Relaxed point defects in NaPr9Si6O24S2 (P3)

Each is one defect in a periodic cell, named by the atoms that it adds and removes. Nearby atoms may have rearranged, and its site needn't be the most stable one. Unless it was free, the lattice is the bulk crystal's, which may come from another functional.

Si in place of one S atom (Na2O48Pr18S3Si13, charge -1, atomic moments summing to 0.4 μB), relaxed in r2SCAN:
84
Lattice="9.8649 0 0 4.9324 8.5432 0 0 0 13.9208" pbc="T T T"
Na 9.864 0.001 0.001
S 4.927 2.843 0.11
O 7.999 3.728 0.385
O 12.489 5.06 0.38
O 9.099 8.283 0.384
O 10.227 3.942 1.616
O 8.166 6.251 1.618
O 11.205 6.885 1.625
O 1.834 0.094 1.715
Pr 6.236 0.717 1.69
O 8.864 1.533 1.716
Pr 2.433 2.774 1.69
Si 8.79 3.139 1.699
Pr 6.123 5.037 1.689
Si 12.613 6.033 1.697
O 4.102 6.899 1.713
Si 8.192 7.896 1.699
O 8.126 3.792 3.049
O 12.383 5.122 3.041
O 9.09 8.146 3.049
Si 4.93 2.842 3.397
Pr 9.864 5.691 3.412
Pr 4.932 8.54 3.432
O 7.329 0.449 3.803
O 1.639 1.966 3.792
O 5.822 6.13 3.79
Pr 3.659 0.747 5.177
Si 10.829 2.539 5.169
Pr 7.377 2.788 5.176
O 10.558 4.148 5.162
Pr 3.75 4.988 5.177
O 8.183 5.873 5.162
Si 6.651 6.431 5.168
O 10.859 7.062 5.162
Si 12.111 8.105 5.17
O 9.445 1.701 5.266
O 13.528 7.32 5.25
O 6.613 8.049 5.267
O 6.983 0.63 6.375
O 2 2.18 6.365
O 5.824 5.709 6.362
Pr 9.863 5.692 6.876
Na 9.861 0 6.953
S 4.933 2.838 6.982
O 7.999 3.742 7.351
O 12.49 5.044 7.356
O 9.111 8.279 7.352
Pr 6.196 0.728 8.61
Pr 2.471 2.805 8.61
O 10.215 3.922 8.632
Pr 6.13 4.994 8.609
O 8.153 6.272 8.631
O 11.227 6.882 8.631
O 1.823 0.104 8.674
O 8.863 1.52 8.675
Si 8.771 3.123 8.658
Si 12.638 6.028 8.659
O 4.116 6.908 8.671
Si 8.187 7.921 8.659
O 8.01 3.737 9.981
O 12.486 5.064 9.983
O 9.099 8.271 9.983
S 4.928 2.845 10.443
Pr 9.864 5.692 10.375
Pr 4.933 8.541 10.358
O 7.263 0.502 10.744
O 1.725 1.997 10.739
O 5.801 6.044 10.737
Si 10.857 2.552 12.095
O 10.587 4.16 12.091
O 8.178 5.837 12.089
Si 6.648 6.4 12.093
O 10.831 7.085 12.09
Si 12.085 8.127 12.095
Pr 3.671 0.767 12.19
O 9.456 1.732 12.163
Pr 7.355 2.793 12.189
Pr 3.761 4.976 12.188
O 13.495 7.323 12.158
O 6.635 8.024 12.166
O 6.968 0.658 13.296
O 2.016 2.173 13.294
O 5.811 5.695 13.29
Pr 9.865 5.694 13.837

Si in place of one Na atom (NaO48Pr18S4Si13, charge +3), loosely relaxed in r2SCAN:
84
Lattice="9.8649 0 0 4.9324 8.5432 0 0 0 13.9208" pbc="T T T"
S 4.947 2.958 0.036
O 8.964 8.032 0.064
O 12.443 5.085 0.329
O 8.077 3.738 0.376
O 6.337 8.104 1.119
O 4.141 7.029 1.347
Si 7.999 7.866 1.367
Si 12.644 6.089 1.584
Pr 6.088 0.773 1.68
O 8.868 1.473 1.694
Pr 2.592 2.857 1.732
Si 8.849 3.068 1.673
O 10.28 3.897 1.675
O 11.237 6.935 1.682
O 8.201 6.295 1.778
Pr 6.26 4.834 1.869
O 3.634 0.349 2.479
O 12.721 5.161 2.914
O 8.079 3.696 3.004
Pr 9.778 0.05 3.447
Pr 9.883 5.595 3.428
S 4.987 2.855 3.568
O 1.665 1.981 3.742
O 7.246 0.554 3.772
O 5.75 6.092 3.78
O 10.654 7.227 5.021
Si 10.864 2.548 5.134
O 10.626 4.167 5.131
O 8.167 5.841 5.082
Si 6.646 6.432 5.126
O 13.397 7.314 5.141
Si 12.007 8.153 5.107
Pr 3.66 0.769 5.226
O 9.469 1.723 5.245
Pr 3.803 4.992 5.232
O 6.632 8.054 5.175
Pr 7.376 2.784 5.269
O 2.056 2.189 6.315
O 6.954 0.629 6.367
O 5.83 5.746 6.353
Pr 9.85 5.724 6.878
Na 14.752 8.511 6.935
S 4.964 2.851 7.06
O 8.044 3.787 7.343
O 12.47 5.095 7.292
O 9.123 8.295 7.391
Pr 2.481 2.789 8.607
Pr 6.13 5.024 8.634
Si 12.654 6.034 8.62
O 11.237 6.877 8.644
O 1.865 0.137 8.728
Pr 6.265 0.7 8.659
O 8.836 1.54 8.691
Si 8.781 3.153 8.667
O 10.234 3.932 8.651
O 8.163 6.276 8.662
O 4.145 6.899 8.693
Si 8.218 7.922 8.707
O 12.509 5.011 9.906
O 8.013 3.765 9.986
O 9.119 8.209 10.069
Pr 9.897 0.079 10.334
S 4.969 2.828 10.45
Pr 9.92 5.679 10.376
O 7.483 0.286 10.837
O 1.793 1.936 10.833
O 5.676 5.995 10.901
Pr 3.667 0.882 12.126
O 9.458 1.765 12.142
O 10.695 4.147 12.092
Pr 3.533 4.927 12.086
O 8.126 5.781 12.123
Si 6.635 6.353 12.142
Si 10.878 2.526 12.167
Pr 7.388 2.787 12.157
O 11.347 6.752 12.151
Si 12.23 8.108 12.282
O 6.395 7.959 12.486
O 13.767 7.576 12.785
O 6.736 0.67 13.298
O 2.034 2.185 13.389
O 5.764 5.915 13.543
Pr 9.908 5.639 13.846
Si 5.19 7.485 13.918

Si in place of one Na atom (NaO48Pr18S4Si13, charge +2, atomic moments summing to 0.6 μB), loosely relaxed in r2SCAN:
84
Lattice="9.8649 0 0 4.9324 8.5432 0 0 0 13.9208" pbc="T T T"
S 4.952 3.049 0.017
Si 5.034 7.68 0.165
O 8.928 8.146 0.172
O 12.407 5.086 0.347
O 8.034 3.708 0.411
O 4.08 7.006 1.449
O 6.4 8.127 1.406
Si 8.036 7.85 1.507
Si 12.581 6.071 1.619
Pr 6.109 0.789 1.665
Pr 2.55 2.864 1.679
Si 8.81 3.076 1.714
O 10.252 3.885 1.684
O 8.245 6.239 1.749
O 11.201 6.947 1.686
O 8.797 1.482 1.778
Pr 6.259 4.91 1.83
O 3.82 0.131 2.709
O 12.624 5.142 2.945
O 8.059 3.736 3.038
Pr 9.877 5.625 3.437
Pr 9.792 0.049 3.477
S 4.965 2.872 3.512
O 1.667 1.974 3.714
O 7.218 0.536 3.799
O 5.748 6.068 3.807
Si 10.881 2.559 5.111
O 10.645 4.177 5.123
O 8.167 5.875 5.1
O 10.689 7.187 5.069
Si 12.021 8.132 5.134
Pr 3.671 0.732 5.19
O 9.48 1.743 5.24
Pr 3.798 4.967 5.232
Si 6.634 6.428 5.153
O 13.415 7.299 5.155
O 6.605 8.051 5.207
Pr 7.357 2.769 5.254
O 2.085 2.201 6.277
O 6.988 0.617 6.384
O 5.826 5.728 6.375
Pr 9.839 5.722 6.884
Na 14.775 8.53 6.943
S 4.977 2.82 7.026
O 8.054 3.784 7.313
O 12.527 5.071 7.316
O 9.119 8.231 7.337
Pr 2.495 2.786 8.59
Si 8.796 3.147 8.633
O 10.242 3.938 8.626
Si 12.669 6.023 8.638
O 11.254 6.863 8.621
O 1.891 0.188 8.682
Pr 6.253 0.689 8.662
O 8.873 1.539 8.654
Pr 6.12 4.982 8.662
O 8.121 6.281 8.682
O 4.174 6.869 8.737
Si 8.22 7.927 8.678
O 8.014 3.749 9.945
O 12.483 5.019 9.931
O 9.189 8.228 9.985
Pr 9.915 0.091 10.331
S 4.967 2.789 10.387
Pr 9.894 5.675 10.373
O 7.452 0.292 10.794
O 1.817 2.03 10.801
O 5.644 5.755 11.02
O 6.788 7.958 11.829
Pr 3.689 0.855 12.087
O 9.455 1.792 12.072
Si 10.883 2.545 12.143
Pr 7.384 2.837 12.137
O 10.683 4.165 12.113
Pr 3.556 4.938 12.086
Si 6.676 6.38 12.1
O 11.13 6.853 12.13
O 8.102 5.613 12.161
Si 12.174 8.101 12.234
O 13.644 7.405 12.676
O 6.762 0.692 13.276
O 2.013 2.158 13.373
O 5.874 6.262 13.592
Pr 9.863 5.647 13.847

Si in place of one Pr atom (Na2O48Pr17S4Si13, charge +1), loosely relaxed in r2SCAN:
84
Lattice="9.8649 0 0 4.9324 8.5432 0 0 0 13.9208" pbc="T T T"
O 8.064 3.737 0.317
O 12.446 4.997 0.333
O 9.117 8.154 0.284
S 4.907 2.815 0.397
O 8.856 1.464 1.645
Pr 6.13 5.086 1.619
Si 12.743 5.93 1.648
O 8.165 6.18 1.614
O 4.22 6.827 1.617
Si 8.25 7.834 1.647
O 1.905 0.058 1.715
Pr 6.2 0.635 1.733
Pr 2.362 2.705 1.724
Si 8.677 3.07 1.69
O 11.358 6.801 1.7
O 10.1 3.917 1.807
O 7.641 3.485 2.913
O 2.903 4.91 2.945
O 9.289 8.045 2.871
Pr 14.776 8.535 3.331
Pr 9.936 5.758 3.411
O 1.309 1.961 3.658
O 7.307 0.484 3.849
O 5.898 6.112 3.83
S 4.325 1.996 4.295
Si 10.766 2.518 5.107
O 8.265 5.751 5.106
Si 6.816 6.472 5.134
O 7.06 8.144 5.082
O 10.769 4.126 5.175
O 11.12 6.844 5.161
O 13.647 7.398 5.219
Si 12.163 8.085 5.189
Pr 7.234 2.673 5.272
Pr 3.767 5.061 5.289
O 9.377 1.779 5.428
Si 3.123 0.816 5.655
O 2.044 1.956 6.23
O 6.984 0.561 6.427
O 5.929 6.01 6.4
Pr 9.94 5.593 6.852
Na 9.687 0.031 7.037
O 3.828 0.109 6.997
S 5.014 3.078 7.244
O 8.073 3.8 7.297
O 12.465 5.089 7.361
O 8.278 6.475 8.47
Si 8.098 8.102 8.473
O 1.674 0.121 8.579
Si 8.771 3.161 8.636
O 10.265 3.868 8.621
Pr 6.216 5.191 8.624
O 11.178 6.941 8.603
Pr 6.261 0.836 8.67
O 8.756 1.559 8.708
Pr 2.569 2.858 8.746
Si 12.6 6.093 8.659
O 4.068 6.973 8.675
O 4.116 0.115 9.67
O 8.03 3.859 9.933
O 12.448 5.108 9.971
Pr 9.872 5.682 10.342
Pr 9.844 0.027 10.388
S 4.947 2.942 10.615
O 5.803 6.154 10.723
O 7.258 0.555 10.786
O 1.773 1.998 10.773
O 8.205 5.882 12.043
O 10.78 7.125 12.025
O 9.465 1.76 12.148
Si 10.873 2.566 12.11
O 10.623 4.176 12.065
Si 6.673 6.433 12.08
Si 12.048 8.149 12.115
Pr 3.679 0.78 12.192
Pr 7.36 2.808 12.197
Pr 3.748 5.021 12.183
O 13.461 7.349 12.182
O 6.646 8.053 12.199
O 5.857 5.648 13.248
O 6.901 0.658 13.332
O 2.001 2.177 13.336
Pr 9.885 5.662 13.835
Na 9.873 0.026 13.88

Si in place of one Pr atom (Na2O48Pr17S4Si13, charge +2, atomic moments summing to 0.7 μB), loosely relaxed in r2SCAN:
84
Lattice="9.8649 0 0 4.9324 8.5432 0 0 0 13.9208" pbc="T T T"
O 8.074 3.773 0.31
O 12.433 5.018 0.32
O 9.128 8.159 0.257
S 4.903 2.822 0.381
O 8.9 1.504 1.644
Pr 6.149 5.128 1.599
Si 12.742 5.948 1.635
O 4.214 6.852 1.608
Si 8.27 7.905 1.636
O 1.905 0.094 1.676
Pr 6.281 0.659 1.677
Pr 2.328 2.737 1.655
Si 8.674 3.105 1.688
O 8.202 6.247 1.682
O 11.354 6.822 1.701
O 10.089 3.958 1.851
O 7.599 3.486 2.885
O 2.898 4.921 2.93
O 9.301 8.23 2.854
Pr 0.014 0.016 3.32
Pr 9.957 5.827 3.424
O 1.479 1.942 3.684
O 7.319 0.505 3.833
O 5.895 6.131 3.81
S 4.42 1.883 4.6
Si 10.828 2.521 5.09
O 8.262 5.712 5.102
Si 6.798 6.416 5.137
Pr 7.309 2.712 5.234
O 10.83 4.13 5.175
O 11.183 6.847 5.182
O 13.684 7.449 5.218
O 7.047 8.086 5.168
Si 12.192 8.126 5.183
O 9.414 1.792 5.323
Pr 3.693 5.157 5.253
Si 3.073 0.725 5.813
O 1.988 1.903 6.304
O 7.035 0.592 6.429
O 5.898 5.909 6.375
Pr 9.936 5.585 6.858
Na 9.678 0.064 7.046
O 3.833 0.039 7.121
S 4.934 2.977 7.074
O 8.023 3.769 7.317
O 12.464 5.068 7.371
O 8.227 6.404 8.498
O 1.682 0.105 8.632
O 10.228 3.883 8.613
Pr 6.183 5.147 8.612
O 11.167 6.927 8.582
Si 8.084 8.03 8.58
Pr 6.26 0.781 8.662
O 8.755 1.548 8.705
Pr 2.5 2.858 8.733
Si 8.748 3.149 8.654
Si 12.591 6.085 8.66
O 4.06 6.964 8.66
O 9.065 8.509 9.782
O 8.009 3.84 9.95
O 12.428 5.108 9.973
Pr 9.826 0.017 10.38
Pr 9.853 5.711 10.354
S 4.939 2.942 10.481
O 5.808 6.141 10.695
O 7.249 0.543 10.767
O 1.756 2.008 10.761
O 10.788 7.12 12.043
O 9.443 1.773 12.128
Si 10.849 2.58 12.092
O 10.609 4.189 12.063
O 8.196 5.881 12.051
Si 6.664 6.428 12.06
Si 12.052 8.145 12.101
Pr 3.661 0.761 12.172
Pr 7.358 2.828 12.18
Pr 3.726 5.019 12.162
O 13.463 7.339 12.165
O 6.628 8.048 12.181
O 5.84 5.636 13.22
O 6.937 0.671 13.308
O 1.984 2.181 13.309
Pr 9.871 5.69 13.834
Na 9.876 0.043 13.85
